Relaxed structures: P42/nmc ZrO2(001) on R-3m Sr3V2O8(01-12)

6 cells of ZrO2(001) on 2 of Sr3V2O8(01-12), with [100] along [01-1-1]; the film is strained by +3.5% and +3.4% in the plane and −1.1% along its normal. The learned potential PET-MAD placed the film on the substrate, for up to three pairs of terminations. DFT then relaxed up to 6 Å on each side of the interface, with the rest of the substrate held and the rest of the film rigid, and the same atoms of each slab alone.

The interface (164 O, 30 Sr, 20 V and 42 Zr atoms), relaxed in r2SCAN+rVV10:
256
Lattice="0 7.4446 0 -11.1574 0 0 0 0 53.76" pbc="T T F"
O -8.801 3.592 6.601
O -3.222 3.592 6.601
Sr -11.073 2.872 7.249
Sr -5.494 2.872 7.249
O -8.991 6.242 7.371
O -3.412 6.242 7.371
V -8.491 4.714 7.826
V -2.912 4.714 7.826
O -6.817 4.606 8.377
O -1.238 4.606 8.377
O -6.856 1.289 8.643
O -1.278 1.289 8.643
O -9.764 1.445 8.762
O -4.185 1.445 8.762
Sr -10.907 6.611 8.955
Sr -5.328 6.611 8.955
O -9.602 4.329 9.119
O -4.024 4.329 9.119
V -8.291 1.159 9.576
V -2.712 1.159 9.576
O -8.421 7.092 10.353
O -2.842 7.092 10.353
Sr -11.126 2.866 10.601
Sr -5.547 2.866 10.601
O -8.171 2.357 10.799
O -2.592 2.357 10.799
O -5.645 5.377 11.141
O -0.066 5.377 11.141
Sr -8.354 4.875 11.384
Sr -2.775 4.875 11.384
O -11.12 0.682 11.614
O -5.541 0.682 11.614
V -5.579 6.603 12.34
V 0 6.603 12.34
O -9.762 3.368 12.999
O -6.974 3.368 12.999
O -4.183 3.368 12.999
O -1.395 3.368 12.999
Sr -8.368 1.174 13.159
Sr -2.789 1.174 13.159
O -9.762 6.424 13.319
O -6.974 6.424 13.319
O -4.183 6.424 13.319
O -1.395 6.424 13.319
V -5.579 3.189 13.978
V 0 3.189 13.978
O -5.579 1.658 14.713
O 0 1.658 14.713
Sr -8.368 4.953 14.918
Sr -2.789 4.953 14.918
O -5.579 4.414 15.178
O 0 4.414 15.178
O -8.368 0.024 15.496
O -2.789 0.024 15.496
Sr -5.579 6.93 15.756
Sr 0 6.93 15.756
O -8.368 2.78 15.961
O -2.789 2.78 15.961
V -8.368 1.248 16.696
V -2.789 1.248 16.696
O -9.764 5.458 17.354
O -6.973 5.458 17.354
O -4.185 5.458 17.354
O -1.394 5.458 17.354
Sr -5.579 3.264 17.515
Sr 0 3.264 17.515
O -9.764 1.07 17.675
O -6.973 1.07 17.675
O -4.185 1.07 17.675
O -1.394 1.07 17.675
V -8.368 5.28 18.334
V -2.789 5.28 18.334
O -8.368 3.748 19.069
O -2.789 3.748 19.069
Sr -5.579 7.043 19.274
Sr 0 7.043 19.274
O -8.368 6.504 19.534
O -2.789 6.504 19.534
O -5.579 2.114 19.852
O 0 2.114 19.852
Sr -8.368 1.576 20.111
Sr -2.789 1.576 20.111
O -5.579 4.87 20.317
O 0 4.87 20.317
V -5.579 3.339 21.051
V 0 3.339 21.051
O -9.762 0.104 21.71
O -6.974 0.104 21.71
O -4.183 0.104 21.71
O -1.395 0.104 21.71
Sr -8.368 5.354 21.87
Sr -2.789 5.354 21.87
O -9.762 3.16 22.031
O -6.974 3.16 22.031
O -4.183 3.16 22.031
O -1.395 3.16 22.031
V -5.579 7.37 22.689
V 0 7.37 22.689
O -11.122 5.787 23.246
O -5.628 5.787 23.263
Sr -8.345 1.56 23.578
Sr -2.835 1.564 23.737
O -5.589 1.099 23.956
O 0.001 1.082 24.006
O -8.411 4.061 24.214
O -2.773 6.626 24.152
Sr -11.014 3.638 24.306
Sr -5.777 3.67 24.324
O -8.373 6.773 24.438
O -2.387 3.903 24.498
V -2.747 5.382 25.303
V -8.458 5.346 25.366
O -4.335 5.204 25.924
O -7.031 2.24 26.139
O -9.968 5.198 26.161
O -7.034 5.157 26.277
Sr -5.84 7.345 26.333
Sr -10.93 0.059 26.414
O -4.129 1.669 26.444
O -1.525 5.669 26.449
O -9.854 2.339 26.478
O -1.59 1.635 27.081
O -8.38 0.189 27.156
V -8.351 1.853 27.181
Sr -5.381 3.734 27.476
Sr -0.475 3.865 27.69
V -3.112 1.253 27.806
O -3.535 7.031 28.147
O -8.04 2.488 28.785
O -3.904 2.491 28.866
O -10.121 0.603 29.442
O -6.122 0.564 29.382
O -2.171 4.587 29.385
O -10.114 4.431 29.487
O -2.08 1.009 29.605
O -6.073 4.48 29.598
Zr -2.533 6.479 30.047
Zr -6.271 2.343 30.32
Zr -9.799 2.373 30.356
Zr -10.008 6.193 30.422
Zr -2.586 2.837 30.538
Zr -6.157 6.258 30.48
O -8.097 6.322 31.127
O -0.51 2.715 31.175
O -0.769 6.419 31.179
O -4.187 6.452 31.19
O -8.008 2.762 31.372
O -4.533 2.782 31.375
O -6.234 0.961 32.027
O -9.841 1.103 32.11
O -2.515 4.523 32.08
O -2.514 1.373 32.205
O -9.975 4.979 32.19
O -6.149 5.094 32.27
Zr -4.421 1.383 33.016
Zr -0.644 1.407 32.989
Zr -8.112 5.098 33.023
Zr -0.751 5.071 32.957
Zr -8.043 1.39 33.085
Zr -4.294 5.077 33.066
O -0.4 3.229 33.933
O -7.875 6.919 33.932
O -0.492 6.918 33.884
O -4.109 6.953 33.931
O -7.817 3.234 33.976
O -4.159 3.173 33.998
O -5.821 1.346 34.696
O -9.439 1.365 34.737
O -2.088 5.078 34.699
O -1.935 1.37 34.77
O -9.409 5.082 34.765
O -5.646 5.088 34.79
Zr -9.168 3.222 35.693
Zr -5.449 3.222 35.693
Zr -1.73 3.222 35.693
Zr -9.168 6.945 35.693
Zr -5.449 6.945 35.693
Zr -1.73 6.945 35.693
O -11.028 3.223 36.693
O -7.309 3.223 36.693
O -3.59 3.223 36.693
O -11.028 6.945 36.693
O -7.309 6.945 36.693
O -3.59 6.945 36.693
O -9.166 1.361 37.263
O -5.447 1.361 37.263
O -1.728 1.361 37.263
O -9.166 5.083 37.263
O -5.447 5.083 37.263
O -1.728 5.083 37.263
Zr -11.027 1.359 38.266
Zr -7.308 1.359 38.266
Zr -3.589 1.359 38.266
Zr -11.027 5.081 38.266
Zr -7.308 5.081 38.266
Zr -3.589 5.081 38.266
O -11.029 3.221 39.265
O -7.31 3.221 39.265
O -3.591 3.221 39.265
O -11.029 6.943 39.265
O -7.31 6.943 39.265
O -3.591 6.943 39.265
O -9.172 1.359 39.834
O -5.453 1.359 39.834
O -1.734 1.359 39.834
O -9.172 5.081 39.834
O -5.453 5.081 39.834
O -1.734 5.081 39.834
Zr -9.168 3.222 40.835
Zr -5.449 3.222 40.835
Zr -1.73 3.222 40.835
Zr -9.168 6.945 40.835
Zr -5.449 6.945 40.835
Zr -1.73 6.945 40.835
O -11.027 2.893 41.758
O -7.308 2.893 41.758
O -3.589 2.893 41.758
O -11.027 6.615 41.758
O -7.308 6.615 41.758
O -3.589 6.615 41.758
O -9.155 0.683 42.661
O -5.436 0.683 42.661
O -1.717 0.683 42.661
O -9.155 4.405 42.661
O -5.436 4.405 42.661
O -1.717 4.405 42.661
Zr -11.045 0.42 43.549
Zr -7.326 0.42 43.549
Zr -3.607 0.42 43.549
Zr -11.045 4.142 43.549
Zr -7.326 4.142 43.549
Zr -3.607 4.142 43.549
O -10.759 2.315 44.385
O -7.04 2.315 44.385
O -3.321 2.315 44.385
O -10.759 6.037 44.385
O -7.04 6.037 44.385
O -3.321 6.037 44.385
O -8.408 0.445 45.47
O -4.689 0.445 45.47
O -0.97 0.445 45.47
O -8.408 4.168 45.47
O -4.689 4.168 45.47
O -0.97 4.168 45.47
Zr -8.116 2.306 46.275
Zr -4.397 2.306 46.275
Zr -0.678 2.306 46.275
Zr -8.116 6.028 46.275
Zr -4.397 6.028 46.275
Zr -0.678 6.028 46.275
O -10.052 2.306 47.116
O -6.333 2.306 47.116
O -2.614 2.306 47.116
O -10.052 6.028 47.116
O -6.333 6.028 47.116
O -2.614 6.028 47.116

The strained slab of P42/nmc ZrO2(001) alone (84 O and 42 Zr atoms), relaxed in r2SCAN+rVV10:
126
Lattice="0 7.4446 0 -11.1574 0 0 0 0 30.72" pbc="T T F"
O -9.954 0.412 6.523
O -6.236 0.412 6.523
O -2.516 0.41 6.523
O -9.954 4.134 6.523
O -6.236 4.135 6.523
O -2.517 4.132 6.524
Zr -9.953 2.195 7.359
Zr -6.234 2.195 7.359
Zr -2.515 2.193 7.359
Zr -9.953 5.917 7.359
Zr -6.234 5.918 7.359
Zr -2.515 5.916 7.359
O -8.092 2.479 8.17
O -4.373 2.477 8.17
O -0.654 2.477 8.17
O -8.092 6.2 8.17
O -4.373 6.2 8.17
O -0.654 6.199 8.17
O -9.941 1.114 9.243
O -6.222 1.114 9.243
O -2.503 1.114 9.244
O -9.941 4.836 9.243
O -6.222 4.837 9.243
O -2.503 4.836 9.243
Zr -8.113 1.392 10.091
Zr -4.395 1.392 10.091
Zr -0.675 1.392 10.091
Zr -8.114 5.114 10.091
Zr -4.394 5.115 10.091
Zr -0.675 5.115 10.091
O -7.859 3.227 10.976
O -4.141 3.226 10.975
O -0.421 3.227 10.975
O -7.86 6.949 10.975
O -4.14 6.949 10.976
O -0.421 6.949 10.975
O -9.387 1.377 11.858
O -5.668 1.377 11.858
O -1.948 1.377 11.858
O -9.387 5.099 11.858
O -5.668 5.1 11.858
O -1.949 5.1 11.858
Zr -9.061 3.24 12.79
Zr -5.342 3.24 12.79
Zr -1.623 3.24 12.79
Zr -9.061 6.962 12.79
Zr -5.342 6.962 12.79
Zr -1.623 6.962 12.79
O -10.921 3.24 13.79
O -7.202 3.24 13.79
O -3.483 3.24 13.79
O -10.921 6.963 13.79
O -7.202 6.963 13.79
O -3.483 6.963 13.79
O -9.059 1.378 14.359
O -5.34 1.378 14.359
O -1.621 1.378 14.359
O -9.059 5.101 14.359
O -5.34 5.101 14.359
O -1.621 5.101 14.359
Zr -10.92 1.376 15.362
Zr -7.201 1.376 15.362
Zr -3.482 1.376 15.362
Zr -10.92 5.099 15.362
Zr -7.201 5.099 15.362
Zr -3.482 5.099 15.362
O -10.922 3.238 16.362
O -7.203 3.238 16.362
O -3.484 3.238 16.362
O -10.922 6.961 16.362
O -7.203 6.961 16.362
O -3.484 6.961 16.362
O -9.065 1.377 16.931
O -5.346 1.377 16.931
O -1.627 1.377 16.931
O -9.065 5.099 16.931
O -5.346 5.099 16.931
O -1.627 5.099 16.931
Zr -9.061 3.24 17.931
Zr -5.342 3.24 17.931
Zr -1.623 3.24 17.931
Zr -9.061 6.962 17.931
Zr -5.342 6.962 17.931
Zr -1.623 6.962 17.931
O -10.92 2.911 18.855
O -7.201 2.911 18.855
O -3.482 2.911 18.855
O -10.92 6.633 18.855
O -7.201 6.633 18.855
O -3.482 6.633 18.855
O -9.049 0.7 19.757
O -5.329 0.7 19.757
O -1.61 0.7 19.757
O -9.049 4.423 19.757
O -5.329 4.423 19.757
O -1.61 4.423 19.757
Zr -10.938 0.438 20.646
Zr -7.219 0.438 20.646
Zr -3.5 0.438 20.646
Zr -10.938 4.16 20.646
Zr -7.219 4.16 20.646
Zr -3.5 4.16 20.646
O -10.652 2.333 21.482
O -6.933 2.333 21.482
O -3.214 2.333 21.482
O -10.652 6.055 21.482
O -6.933 6.055 21.482
O -3.214 6.055 21.482
O -8.301 0.463 22.567
O -4.582 0.463 22.567
O -0.863 0.463 22.567
O -8.301 4.185 22.567
O -4.582 4.185 22.567
O -0.863 4.185 22.567
Zr -8.009 2.323 23.371
Zr -4.29 2.323 23.371
Zr -0.571 2.323 23.371
Zr -8.009 6.046 23.371
Zr -4.29 6.046 23.371
Zr -0.571 6.046 23.371
O -9.945 2.323 24.212
O -6.226 2.323 24.212
O -2.507 2.323 24.212
O -9.945 6.045 24.212
O -6.226 6.045 24.212
O -2.507 6.045 24.212
